Relaxed structures from a DFT study of the reaction O-H* + SiH2I2 → O-SiH2I* + HI (first ligand exchange) on α-cristobalite SiO2(101) with 4.9 single silanols per nm²

They can include metastable forms and reference structures, such as a clean host or a free molecule. Learned potentials proposed many of the starting structures, and made any amorphous part.

A slab (H18I2O64Si33), relaxed in r2SCAN+rVV10 with the first 40 atoms held:
117
Lattice="12.8567 0 0 -2.0524 12.6918 0 0 0 25" pbc="T T F"
H 7.08 2.814 6
H 3.353 5.987 6
H -0.375 9.16 6
H 8.755 12.333 6
H 1.73 0.184 6.474
H 10.859 3.357 6.474
H 7.132 6.53 6.474
H 3.405 9.703 6.474
O 5.86 1.102 7.332
O 2.133 4.275 7.332
O 11.262 7.448 7.332
O 7.535 10.621 7.332
Si 6.589 2.542 7.355
Si 2.862 5.715 7.355
Si -0.866 8.888 7.355
Si 8.264 12.061 7.355
Si 2.254 0.295 7.843
O 9.267 0.518 7.774
Si 11.383 3.467 7.843
O 5.539 3.691 7.774
Si 7.656 6.64 7.843
O 1.812 6.864 7.774
Si 3.929 9.813 7.843
O 10.941 10.037 7.774
O 0 2.816 7.898
O 9.129 5.989 7.898
O 5.402 9.162 7.898
O 1.675 12.335 7.898
Si 5.232 0.017 8.345
O 2.383 1.84 8.29
Si 1.505 3.19 8.345
O 11.512 5.013 8.29
Si 10.634 6.363 8.345
O 7.785 8.186 8.29
Si 6.907 9.536 8.345
O 4.058 11.358 8.29
O 7.806 2.577 8.414
O 4.078 5.75 8.414
O 0.351 8.923 8.414
O 9.481 12.096 8.414
Si 5.376 4.894 8.849
Si 9.107 1.719 8.852
O 10.406 2.678 8.864
O 6.682 5.844 8.864
Si 1.65 8.063 8.853
O 2.952 9.021 8.863
Si 10.78 11.237 8.853
O -0.775 12.194 8.864
O 5.228 0.649 9.833
O 1.522 3.834 9.821
O 10.657 7.005 9.825
O 6.938 10.181 9.82
O 8.93 1.14 10.35
O 5.166 4.328 10.347
O 1.466 7.476 10.347
O 10.587 10.662 10.351
O 5.469 8.52 11.222
Si 4.577 0.427 11.293
O 0.077 2.173 11.252
Si 0.855 3.594 11.264
O 9.22 5.352 11.259
Si 9.998 6.772 11.273
Si 6.254 9.936 11.254
O 1.731 11.709 11.299
O 3.585 1.652 11.649
O -0.167 4.799 11.596
O 8.975 7.976 11.605
O 5.233 11.143 11.576
Si 9.403 1.346 11.886
Si 5.668 4.548 11.869
Si 1.941 7.695 11.882
Si 11.067 10.869 11.886
O 10.876 0.75 12.147
O 7.139 3.922 12.071
O 3.416 7.089 12.133
O -0.327 10.241 12.127
O 5.803 6.11 12.25
O 2.058 9.263 12.236
O 9.507 2.915 12.257
O -1.661 12.435 12.255
O 5.759 0.442 12.402
Si 12.425 1.123 12.386
O 2.02 3.629 12.384
Si 8.678 4.292 12.36
O 11.157 6.794 12.401
Si 4.959 7.483 12.366
O 7.408 9.957 12.388
Si 1.213 10.63 12.402
Si 8.735 9.104 12.747
Si 5.021 12.253 12.738
O 8.347 0.555 12.821
Si 3.348 2.795 12.775
O 4.634 3.778 12.848
Si -0.382 5.919 12.751
O 0.894 6.909 12.833
O 10.003 10.101 12.835
O 5.19 8.173 13.826
O -0.198 1.795 13.853
O 8.841 4.937 13.852
O 1.387 11.236 13.895
H 0.702 1.73 14.204
O 2.976 2.166 14.223
H 6.885 2.516 14.224
H 9.717 4.844 14.249
O -0.724 5.195 14.168
H 6.095 8.133 14.164
O 8.375 8.389 14.167
H 2.286 11.324 14.233
O 4.702 11.524 14.155
H -0.339 4.327 14.331
H 5.043 10.633 14.291
H 8.804 7.552 14.367
H 3.645 1.719 14.757
Si 7.137 2.65 15.667
I 9.42 1.954 16.143
H 6.928 4.02 16.17
I 5.483 1.209 16.779

A slab (H18I2O64Si33), relaxed in r2SCAN+rVV10 with the first 40 atoms held:
117
Lattice="12.8567 0 0 -2.0524 12.6918 0 0 0 25" pbc="T T F"
H 7.08 2.814 6
H 3.353 5.987 6
H -0.375 9.16 6
H 8.755 12.333 6
H 1.73 0.184 6.474
H 10.859 3.357 6.474
H 7.132 6.53 6.474
H 3.405 9.703 6.474
O 5.86 1.102 7.332
O 2.133 4.275 7.332
O 11.262 7.448 7.332
O 7.535 10.621 7.332
Si 6.589 2.542 7.355
Si 2.862 5.715 7.355
Si -0.866 8.888 7.355
Si 8.264 12.061 7.355
Si 2.254 0.295 7.843
O 9.267 0.518 7.774
Si 11.383 3.467 7.843
O 5.539 3.691 7.774
Si 7.656 6.64 7.843
O 1.812 6.864 7.774
Si 3.929 9.813 7.843
O 10.941 10.037 7.774
O 0 2.816 7.898
O 9.129 5.989 7.898
O 5.402 9.162 7.898
O 1.675 12.335 7.898
Si 5.232 0.017 8.345
O 2.383 1.84 8.29
Si 1.505 3.19 8.345
O 11.512 5.013 8.29
Si 10.634 6.363 8.345
O 7.785 8.186 8.29
Si 6.907 9.536 8.345
O 4.058 11.358 8.29
O 7.806 2.577 8.414
O 4.078 5.75 8.414
O 0.351 8.923 8.414
O 9.481 12.096 8.414
Si 9.104 1.721 8.849
O 10.409 2.673 8.865
Si 5.375 4.891 8.851
O 6.68 5.845 8.865
Si 1.651 8.065 8.851
O 2.953 9.02 8.863
Si 10.782 11.237 8.851
O -0.776 12.196 8.864
O 5.265 0.668 9.817
O 1.516 3.83 9.826
O 10.667 6.994 9.827
O 6.92 10.164 9.836
O 8.899 1.155 10.347
O 5.161 4.31 10.342
O 1.46 7.487 10.345
O 10.607 10.646 10.347
O 1.785 11.674 11.222
Si 4.609 0.404 11.261
O 0.126 2.187 11.317
Si 0.896 3.613 11.297
O 9.228 5.333 11.269
Si 10.03 6.739 11.281
O 5.545 8.474 11.292
Si 6.295 9.907 11.301
O 3.583 1.597 11.614
O 9.001 7.942 11.618
O -0.12 4.812 11.65
O 5.271 11.095 11.679
Si 9.417 1.345 11.868
Si 5.691 4.477 11.862
Si 1.981 7.691 11.865
Si -1.739 10.86 11.869
O 10.893 0.717 12.04
O 7.165 3.842 12.015
O 3.446 7.044 12.056
O -0.268 10.247 12.107
O 2.127 9.258 12.232
O -1.633 12.426 12.235
O 9.54 2.899 12.29
O 5.832 6.036 12.267
O 5.781 0.419 12.374
Si 12.424 1.098 12.372
O 2.09 3.631 12.386
Si 8.684 4.264 12.363
O 11.187 6.762 12.403
Si 4.98 7.407 12.379
O 7.484 9.935 12.406
Si 1.28 10.624 12.356
Si 8.813 9.076 12.748
O 8.397 0.538 12.831
Si 3.375 2.728 12.759
O 4.675 3.688 12.841
Si -0.325 5.944 12.802
O 0.938 6.948 12.844
O 10.075 10.084 12.839
Si 5.045 12.268 12.777
O 1.493 11.305 13.822
O 12.512 1.658 13.898
O 8.892 4.868 13.86
O 5.11 8.027 13.876
H 8.7 5.799 14.016
O 8.589 8.259 14.146
H 0.524 1.928 14.224
O 3.016 2.018 14.176
H 2.383 11.236 14.192
O 4.67 11.667 14.238
H 8.709 12.187 14.239
H 3.35 1.127 14.323
O -0.469 5.299 14.275
H 5.993 8.03 14.259
H 11.581 4.809 14.461
H 5.325 11.173 14.744
H 8.575 8.769 14.965
Si 8.659 12.534 15.664
I 9.533 1.918 16.054
H 9.966 12.529 16.343
I 7.378 10.639 16.661

A slab (H18I2O64Si33), relaxed in r2SCAN+rVV10 with the first 40 atoms held:
117
Lattice="12.8567 0 0 -2.0524 12.6918 0 0 0 25" pbc="T T F"
H 7.08 2.814 6
H 3.353 5.987 6
H -0.375 9.16 6
H 8.755 12.333 6
H 1.73 0.184 6.474
H 10.859 3.357 6.474
H 7.132 6.53 6.474
H 3.405 9.703 6.474
O 5.86 1.102 7.332
O 2.133 4.275 7.332
O 11.262 7.448 7.332
O 7.535 10.621 7.332
Si 6.589 2.542 7.355
Si 2.862 5.715 7.355
Si -0.866 8.888 7.355
Si 8.264 12.061 7.355
Si 2.254 0.295 7.843
O 9.267 0.518 7.774
Si 11.383 3.467 7.843
O 5.539 3.691 7.774
Si 7.656 6.64 7.843
O 1.812 6.864 7.774
Si 3.929 9.813 7.843
O 10.941 10.037 7.774
O 0 2.816 7.898
O 9.129 5.989 7.898
O 5.402 9.162 7.898
O 1.675 12.335 7.898
Si 5.232 0.017 8.345
O 2.383 1.84 8.29
Si 1.505 3.19 8.345
O 11.512 5.013 8.29
Si 10.634 6.363 8.345
O 7.785 8.186 8.29
Si 6.907 9.536 8.345
O 4.058 11.358 8.29
O 7.806 2.577 8.414
O 4.078 5.75 8.414
O 0.351 8.923 8.414
O 9.481 12.096 8.414
Si 9.1 1.719 8.849
Si 5.381 4.894 8.849
Si 1.65 8.062 8.85
O 10.408 2.668 8.866
O 6.681 5.851 8.862
O 2.95 9.022 8.863
Si 10.781 11.238 8.856
O -0.775 12.196 8.864
O 5.228 0.655 9.83
O 1.532 3.81 9.834
O 10.663 7.009 9.822
O 6.938 10.189 9.818
O 8.844 1.146 10.336
O 5.215 4.323 10.349
O 1.464 7.449 10.332
O 10.613 10.674 10.365
O 9.246 5.328 11.244
O 5.454 8.542 11.212
Si 4.576 0.456 11.29
O 0.065 2.187 11.285
Si 0.873 3.59 11.287
Si 10.005 6.759 11.268
Si 6.257 9.946 11.254
O 1.718 11.741 11.305
O 3.597 1.685 11.646
O -0.136 4.814 11.595
O 8.975 7.957 11.603
O 5.246 11.157 11.588
Si 9.367 1.33 11.854
Si 5.705 4.567 11.874
Si 1.949 7.688 11.859
Si 11.058 10.885 11.91
O 10.831 0.672 11.986
O 7.168 3.942 12.137
O 3.422 7.087 12.12
O 9.525 2.889 12.246
O 5.833 6.139 12.221
O 2.06 9.267 12.159
O -0.324 10.295 12.201
O -1.722 12.448 12.313
O 5.759 0.459 12.397
Si 12.335 1.129 12.359
O 2.025 3.618 12.42
Si 8.723 4.284 12.376
O 11.167 6.795 12.395
Si 4.964 7.492 12.352
O 7.414 9.945 12.386
Si 1.24 10.634 12.39
Si -0.367 5.93 12.747
Si 8.734 9.081 12.746
Si 5.012 12.267 12.746
O 8.344 0.559 12.846
Si 3.38 2.817 12.794
O 4.643 3.828 12.834
O 0.901 6.931 12.833
O 10.004 10.079 12.842
O 12.435 1.891 13.79
O 8.966 4.95 13.843
O 5.183 8.179 13.814
O 1.52 11.176 13.899
H 9.878 4.918 14.168
O -0.711 5.204 14.163
H 6.082 8.124 14.167
O 8.377 8.363 14.163
H 2.443 11.26 14.178
O 4.647 11.53 14.153
O 3.124 2.184 14.258
H -0.286 4.356 14.336
H 8.775 7.504 14.342
H 5.017 10.654 14.309
H 1.566 0.03 14.552
H 12.263 1.393 14.602
H 3.843 1.77 14.741
H -0.612 10.438 15.551
Si -0.554 11.894 15.755
I 10.141 12.514 16.789
I 1.301 12.463 17.237

A slab (H18I2O64Si33), relaxed in r2SCAN+rVV10 with the first 40 atoms held:
117
Lattice="12.8567 0 0 -2.0524 12.6918 0 0 0 25" pbc="T T F"
H 7.08 2.814 6
H 3.353 5.987 6
H -0.375 9.16 6
H 8.755 12.333 6
H 1.73 0.184 6.474
H 10.859 3.357 6.474
H 7.132 6.53 6.474
H 3.405 9.703 6.474
O 5.86 1.102 7.332
O 2.133 4.275 7.332
O 11.262 7.448 7.332
O 7.535 10.621 7.332
Si 6.589 2.542 7.355
Si 2.862 5.715 7.355
Si -0.866 8.888 7.355
Si 8.264 12.061 7.355
Si 2.254 0.294 7.843
O 9.266 0.518 7.774
Si 11.383 3.467 7.843
O 5.539 3.691 7.774
Si 7.656 6.64 7.843
O 1.812 6.864 7.774
Si 3.929 9.813 7.843
O 10.942 10.037 7.774
O 0 2.816 7.898
O 9.129 5.989 7.898
O 5.402 9.162 7.898
O 1.675 12.335 7.898
Si 5.232 0.017 8.345
O 2.383 1.84 8.29
Si 1.505 3.19 8.345
O 11.512 5.013 8.29
Si 10.634 6.363 8.345
O 7.785 8.186 8.29
Si 6.907 9.536 8.345
O 4.058 11.358 8.29
O 7.806 2.577 8.414
O 4.078 5.75 8.414
O 0.351 8.923 8.414
O 9.48 12.096 8.414
Si 10.779 11.24 8.849
Si 9.105 1.718 8.853
O 10.407 2.675 8.863
Si 5.378 4.892 8.853
O 6.679 5.848 8.864
Si 1.652 8.064 8.852
O 2.951 9.023 8.864
O -0.773 12.191 8.865
O 5.251 0.661 9.825
O 1.536 3.837 9.82
O 10.631 6.999 9.831
O 6.923 10.182 9.821
O 8.922 1.131 10.347
O 5.189 4.313 10.349
O 1.476 7.479 10.348
O 10.57 10.673 10.347
O 0.062 2.185 11.226
Si 4.592 0.439 11.276
Si 0.85 3.6 11.253
O 9.184 5.374 11.3
Si 9.979 6.783 11.291
O 5.466 8.537 11.258
Si 6.254 9.951 11.265
O 1.758 11.713 11.272
O 3.577 1.65 11.609
O -0.167 4.811 11.57
O 8.987 8.009 11.642
O 5.241 11.165 11.595
Si 9.398 1.357 11.88
Si 5.671 4.533 11.881
Si 1.95 7.693 11.883
Si 11.071 10.898 11.868
O 10.871 0.747 12.136
O 7.131 3.902 12.133
O -0.316 10.271 12.078
O 9.518 2.926 12.225
O 5.802 6.102 12.234
O 3.421 7.095 12.151
O 2.056 9.265 12.237
O -1.65 12.462 12.242
O 5.753 0.463 12.402
Si 12.414 1.141 12.366
O 2.002 3.621 12.39
Si 8.673 4.292 12.402
O 11.16 6.8 12.4
Si 4.969 7.475 12.385
O 7.419 9.982 12.386
Si 1.225 10.639 12.363
Si 3.335 2.779 12.748
Si -0.383 5.917 12.736
O 8.348 0.58 12.836
O 4.602 3.777 12.834
O 0.892 6.91 12.824
Si 8.749 9.149 12.773
O 10.034 10.133 12.847
Si 5.019 12.282 12.75
O -0.212 1.824 13.828
O 8.857 4.893 13.896
O 5.209 8.128 13.858
O 1.393 11.258 13.864
O -0.71 5.183 14.149
H 0.692 1.781 14.169
O 2.975 2.082 14.176
H 9.761 4.982 14.224
H 6.111 8.066 14.202
O 8.383 8.515 14.22
H -0.539 8.89 14.229
H 2.283 11.194 14.239
O 4.667 11.562 14.167
H -0.364 4.295 14.287
H 3.477 1.307 14.444
H 5.096 10.724 14.368
H 9.055 8.066 14.747
Si -0.29 9.012 15.673
I 1.99 8.307 16.15
H -0.499 10.375 16.191
I 10.906 7.564 16.768

A slab (H16O64Si32), relaxed in r2SCAN+rVV10 with the first 40 atoms held:
112
Lattice="12.8567 0 0 -2.0524 12.6918 0 0 0 25" pbc="T T F"
H 7.08 2.814 6
H 3.353 5.987 6
H -0.375 9.16 6
H 8.755 12.333 6
H 1.73 0.184 6.474
H 10.859 3.357 6.474
H 7.132 6.53 6.474
H 3.405 9.703 6.474
O 5.86 1.102 7.332
O 2.133 4.275 7.332
O 11.262 7.448 7.332
O 7.535 10.621 7.332
Si 6.589 2.542 7.355
Si 2.862 5.715 7.355
Si -0.866 8.888 7.355
Si 8.264 12.061 7.355
Si 2.254 0.294 7.843
O 9.266 0.518 7.774
Si 11.383 3.467 7.843
O 5.539 3.691 7.774
Si 7.656 6.64 7.843
O 1.812 6.864 7.774
Si 3.929 9.813 7.843
O 10.942 10.037 7.774
O 0 2.816 7.898
O 9.129 5.989 7.898
O 5.402 9.162 7.898
O 1.675 12.335 7.898
Si 5.232 0.017 8.345
O 2.383 1.84 8.29
Si 1.505 3.19 8.345
O 11.512 5.013 8.29
Si 10.634 6.363 8.345
O 7.785 8.186 8.29
Si 6.907 9.536 8.345
O 4.058 11.358 8.29
O 7.806 2.577 8.414
O 4.078 5.75 8.414
O 0.351 8.923 8.414
O 9.48 12.096 8.414
Si 9.106 1.719 8.853
O 10.407 2.675 8.864
Si 5.378 4.892 8.854
O 6.68 5.848 8.863
Si 1.651 8.065 8.854
O 2.952 9.021 8.863
Si 10.78 11.239 8.853
O -0.775 12.195 8.863
O 5.247 0.66 9.823
O 1.522 3.834 9.823
O 10.646 7.005 9.824
O 6.921 10.179 9.823
O 8.917 1.145 10.352
O 5.19 4.32 10.354
O 1.462 7.495 10.354
O 10.592 10.668 10.353
O 0.032 2.202 11.242
O 9.16 5.375 11.248
O 5.434 8.546 11.246
O 1.711 11.717 11.245
Si 4.56 0.436 11.26
Si 0.833 3.61 11.259
Si 9.961 6.783 11.263
Si 6.233 9.955 11.26
O 3.554 1.658 11.581
O -0.172 4.833 11.576
O 8.958 8.008 11.584
O 5.228 11.177 11.58
Si 9.37 1.375 11.892
Si 5.642 4.548 11.894
Si 1.915 7.722 11.894
Si 11.046 10.898 11.893
O 10.839 0.773 12.169
O 9.484 2.945 12.244
O 7.111 3.944 12.171
O 5.756 6.118 12.248
O 3.383 7.118 12.169
O -0.343 10.294 12.17
O -1.696 12.468 12.248
O 2.029 9.292 12.252
O 5.715 0.455 12.394
Si 12.388 1.156 12.384
O 1.986 3.626 12.394
Si 8.66 4.325 12.387
O 11.116 6.798 12.396
Si 4.932 7.498 12.386
O 7.389 9.973 12.393
Si 1.206 10.672 12.386
Si 3.313 2.768 12.739
Si -0.412 5.939 12.738
Si 8.717 9.118 12.741
Si 4.99 12.287 12.738
O 8.307 0.598 12.834
O 4.578 3.771 12.834
O 0.85 6.945 12.834
O 9.981 10.122 12.834
O -0.219 1.833 13.845
O 5.181 8.173 13.848
O 1.452 11.351 13.847
O 8.909 4.993 13.851
O 2.959 2.033 14.149
O -0.76 5.198 14.146
O 4.638 11.553 14.149
H 0.69 1.788 14.172
H 9.82 4.955 14.174
H 6.089 8.125 14.177
O 8.362 8.389 14.153
H 2.362 11.313 14.173
H 3.365 1.179 14.331
H -0.364 4.337 14.314
H 5.042 10.697 14.327
H 8.791 7.551 14.352

A slab (H17IO64Si33), relaxed in r2SCAN+rVV10 with the first 40 atoms held:
115
Lattice="12.8567 0 0 -2.0524 12.6918 0 0 0 25" pbc="T T F"
H 7.08 2.814 6
H 3.353 5.987 6
H -0.375 9.16 6
H 8.755 12.333 6
H 1.73 0.184 6.474
H 10.859 3.357 6.474
H 7.132 6.53 6.474
H 3.405 9.703 6.474
O 5.86 1.102 7.332
O 2.133 4.275 7.332
O 11.262 7.448 7.332
O 7.535 10.621 7.332
Si 6.589 2.542 7.355
Si 2.862 5.715 7.355
Si -0.866 8.888 7.355
Si 8.264 12.061 7.355
Si 2.254 0.295 7.843
O 9.267 0.518 7.774
Si 11.383 3.467 7.843
O 5.539 3.691 7.774
Si 7.656 6.64 7.843
O 1.812 6.864 7.774
Si 3.929 9.813 7.843
O 10.941 10.037 7.774
O 0 2.816 7.898
O 9.129 5.989 7.898
O 5.402 9.162 7.898
O 1.675 12.335 7.898
Si 5.232 0.017 8.345
O 2.383 1.84 8.29
Si 1.505 3.19 8.345
O 11.512 5.013 8.29
Si 10.634 6.363 8.345
O 7.785 8.186 8.29
Si 6.907 9.536 8.345
O 4.058 11.358 8.29
O 7.806 2.577 8.414
O 4.078 5.75 8.414
O 0.351 8.923 8.414
O 9.481 12.096 8.414
Si 9.109 1.721 8.85
Si 10.774 11.237 8.848
O 10.408 2.679 8.862
Si 5.378 4.891 8.852
O 6.679 5.848 8.863
Si 1.65 8.065 8.855
O 2.952 9.022 8.864
O -0.774 12.186 8.866
O 5.245 0.632 9.841
O 1.532 3.834 9.822
O 10.671 7.016 9.817
O 6.918 10.169 9.828
O 5.196 4.304 10.346
O 10.521 10.656 10.332
O 8.945 1.152 10.351
O 1.465 7.497 10.357
O 0.131 2.134 11.242
O 9.201 5.351 11.204
Si 4.602 0.407 11.304
Si 0.878 3.571 11.268
Si 9.992 6.762 11.251
O 5.458 8.547 11.289
Si 6.266 9.949 11.284
O 1.75 11.689 11.301
O 3.602 1.627 11.648
O -0.164 4.758 11.607
O 8.973 7.964 11.589
O 5.279 11.182 11.616
Si 9.44 1.386 11.877
Si 5.685 4.534 11.874
Si 1.933 7.685 11.898
Si 11.046 10.83 11.851
O -0.346 10.167 11.981
O 10.903 0.762 12.137
O 7.158 3.921 12.119
O 3.407 7.084 12.141
O 9.56 2.955 12.239
O 5.801 6.104 12.217
O -1.651 12.386 12.248
O 2.023 9.246 12.313
O 5.768 0.417 12.428
Si 12.461 1.094 12.377
O 2.041 3.616 12.388
Si 8.701 4.315 12.353
O 11.149 6.762 12.383
Si 4.953 7.467 12.395
O 7.443 9.958 12.392
Si 1.161 10.61 12.351
Si -0.393 5.892 12.743
Si 8.745 9.072 12.75
O 8.374 0.638 12.829
Si 3.367 2.772 12.774
O 4.643 3.764 12.841
O 0.883 6.881 12.833
O 10.027 10.056 12.843
Si 5.079 12.306 12.762
O -0.148 1.757 13.844
O 8.922 5.016 13.809
O 1.27 11.347 13.797
O 5.153 8.075 13.888
H 0.764 1.728 14.169
O 2.994 2.121 14.214
H 9.822 4.961 14.161
O -0.755 5.187 14.167
H 6.066 8.165 14.191
O 8.399 8.332 14.157
O 4.962 11.583 14.196
H 8.707 7.425 14.268
H -0.34 4.341 14.365
H 3.6 1.491 14.627
H 0.999 10.876 14.587
H 3.233 10.026 15.278
Si 4.245 11.062 15.543
H 5.272 10.607 16.495
I 5.137 0.261 16.63

A slab (H17IO64Si33), relaxed in r2SCAN+rVV10 with the first 40 atoms held:
115
Lattice="12.8567 0 0 -2.0524 12.6918 0 0 0 25" pbc="T T F"
H 7.08 2.814 6
H 3.353 5.987 6
H -0.375 9.16 6
H 8.755 12.333 6
H 1.73 0.184 6.474
H 10.859 3.357 6.474
H 7.132 6.53 6.474
H 3.405 9.703 6.474
O 5.86 1.102 7.332
O 2.133 4.275 7.332
O 11.262 7.448 7.332
O 7.535 10.621 7.332
Si 6.589 2.542 7.355
Si 2.862 5.715 7.355
Si -0.866 8.888 7.355
Si 8.264 12.061 7.355
Si 2.254 0.295 7.843
O 9.267 0.518 7.774
Si 11.383 3.467 7.843
O 5.539 3.691 7.774
Si 7.656 6.64 7.843
O 1.812 6.864 7.774
Si 3.929 9.813 7.843
O 10.941 10.037 7.774
O 0 2.816 7.898
O 9.129 5.989 7.898
O 5.402 9.162 7.898
O 1.675 12.335 7.898
Si 5.232 0.017 8.345
O 2.383 1.84 8.29
Si 1.505 3.19 8.345
O 11.512 5.013 8.29
Si 10.634 6.363 8.345
O 7.785 8.186 8.29
Si 6.907 9.536 8.345
O 4.058 11.358 8.29
O 7.806 2.577 8.414
O 4.078 5.75 8.414
O 0.351 8.923 8.414
O 9.481 12.096 8.414
Si 10.776 11.238 8.85
Si 9.108 1.72 8.854
O 10.408 2.677 8.863
Si 5.378 4.893 8.854
O 6.681 5.848 8.863
Si 1.65 8.064 8.852
O 2.951 9.022 8.864
O -0.773 12.188 8.866
O 5.228 0.621 9.847
O 1.525 3.841 9.816
O 10.668 7.011 9.819
O 6.941 10.18 9.819
O 1.46 7.485 10.349
O 10.539 10.666 10.342
O 8.935 1.156 10.357
O 5.194 4.332 10.359
O 0.122 2.14 11.238
O 9.212 5.339 11.216
O 5.449 8.536 11.217
Si 4.603 0.421 11.323
Si 0.865 3.58 11.258
Si 9.991 6.758 11.255
Si 6.257 9.942 11.254
O 1.719 11.719 11.354
O -0.18 4.767 11.594
O 8.965 7.958 11.585
O 5.257 11.163 11.576
O 3.618 1.655 11.666
Si 9.413 1.37 11.892
Si 5.678 4.56 11.89
Si 1.928 7.681 11.887
Si 11.034 10.846 11.87
O -0.356 10.194 12.038
O 10.889 0.769 12.14
O 7.146 3.944 12.137
O 3.407 7.093 12.136
O 9.523 2.937 12.271
O 5.8 6.131 12.253
O 2.025 9.247 12.28
O -1.669 12.402 12.273
O 5.779 0.416 12.431
Si 12.443 1.113 12.382
O 2.033 3.642 12.369
Si 8.695 4.315 12.37
O 11.148 6.773 12.386
Si 4.95 7.497 12.363
O 7.41 9.936 12.388
Si 1.163 10.606 12.381
Si -0.397 5.893 12.74
Si 8.726 9.067 12.744
O 8.363 0.589 12.835
Si 3.355 2.806 12.779
O 0.882 6.881 12.829
O 9.997 10.065 12.837
Si 5.063 12.253 12.767
O 4.629 3.799 12.858
O -0.17 1.803 13.837
O 8.922 5.029 13.82
O 5.164 8.203 13.819
O 1.286 11.193 13.887
O 8.379 8.323 14.149
H 0.74 1.781 14.169
O 2.941 2.179 14.216
H 9.823 4.974 14.171
O -0.75 5.175 14.158
H 6.066 8.169 14.169
H 4.979 10.537 14.196
O 4.872 11.495 14.183
H -0.381 4.299 14.318
H 8.698 7.42 14.262
H 3.547 1.624 14.724
H 2.808 9.782 15.392
Si 1.699 10.754 15.399
H 0.514 10.237 16.11
I 4.487 0.05 16.633

A slab (H17IO64Si33), relaxed in r2SCAN+rVV10 with the first 40 atoms held:
115
Lattice="12.8567 0 0 -2.0524 12.6918 0 0 0 25" pbc="T T F"
H 7.08 2.814 6
H 3.353 5.987 6
H -0.375 9.16 6
H 8.755 12.333 6
H 1.73 0.184 6.474
H 10.859 3.357 6.474
H 7.132 6.53 6.474
H 3.405 9.703 6.474
O 5.86 1.102 7.332
O 2.133 4.275 7.332
O 11.262 7.448 7.332
O 7.535 10.621 7.332
Si 6.589 2.542 7.355
Si 2.862 5.715 7.355
Si -0.866 8.888 7.355
Si 8.264 12.061 7.355
Si 2.254 0.295 7.843
O 9.267 0.518 7.774
Si 11.383 3.467 7.843
O 5.539 3.691 7.774
Si 7.656 6.64 7.843
O 1.812 6.864 7.774
Si 3.929 9.813 7.843
O 10.941 10.037 7.774
O 0 2.816 7.898
O 9.129 5.989 7.898
O 5.402 9.162 7.898
O 1.675 12.335 7.898
Si 5.232 0.017 8.345
O 2.383 1.84 8.29
Si 1.505 3.19 8.345
O 11.512 5.013 8.29
Si 10.634 6.363 8.345
O 7.785 8.186 8.29
Si 6.907 9.536 8.345
O 4.058 11.358 8.29
O 7.806 2.577 8.414
O 4.078 5.75 8.414
O 0.351 8.923 8.414
O 9.481 12.096 8.414
Si 10.775 11.238 8.849
Si 9.107 1.719 8.853
O 10.408 2.676 8.863
Si 5.379 4.894 8.852
O 6.681 5.849 8.863
Si 1.65 8.064 8.852
O 2.951 9.022 8.865
O -0.773 12.187 8.866
O 5.247 0.63 9.841
O 1.527 3.825 9.827
O 10.666 7.01 9.82
O 6.929 10.182 9.821
O 1.46 7.48 10.347
O 10.532 10.664 10.336
O 8.927 1.148 10.353
O 5.2 4.329 10.356
O 0.112 2.129 11.247
O 9.226 5.327 11.219
O 5.466 8.521 11.222
Si 4.612 0.411 11.306
Si 0.866 3.562 11.272
Si 9.998 6.75 11.259
Si 6.262 9.933 11.264
O 1.742 11.702 11.314
O 3.614 1.637 11.641
O -0.168 4.754 11.616
O 8.967 7.942 11.598
O 5.25 11.14 11.614
Si 9.413 1.355 11.886
Si 5.689 4.55 11.886
Si 1.936 7.671 11.883
Si 11.043 10.835 11.861
O -0.342 10.187 11.996
O 10.884 0.738 12.123
O 7.157 3.932 12.133
O 3.416 7.08 12.12
O 9.535 2.921 12.264
O 5.807 6.116 12.261
O 2.035 9.237 12.273
Si 1.174 10.599 12.345
O -1.66 12.39 12.271
O 5.775 0.417 12.427
Si 12.434 1.089 12.379
O 2.029 3.599 12.397
Si 8.707 4.3 12.369
O 11.16 6.769 12.385
Si 4.956 7.483 12.364
O 7.422 9.929 12.389
Si 8.737 9.061 12.749
O 8.36 0.584 12.834
Si 3.371 2.778 12.766
O 4.636 3.779 12.842
Si -0.389 5.893 12.752
O 0.9 6.867 12.828
O 10.011 10.054 12.829
Si 5.056 12.253 12.781
O -0.201 1.767 13.844
O 8.934 5.002 13.823
O 5.154 8.186 13.823
O 1.309 11.22 13.841
H 0.693 1.703 14.205
O 3.029 2.113 14.212
H 9.837 4.954 14.17
O -0.758 5.19 14.174
H 6.053 8.161 14.18
O 8.394 8.333 14.164
O 4.847 11.543 14.221
H 8.738 7.443 14.299
H 4.921 10.583 14.258
H -0.347 4.342 14.374
H 3.67 1.51 14.597
Si 1.46 10.583 15.338
H 2.651 9.717 15.43
I -0.497 9.203 15.826
H 1.502 11.707 16.293
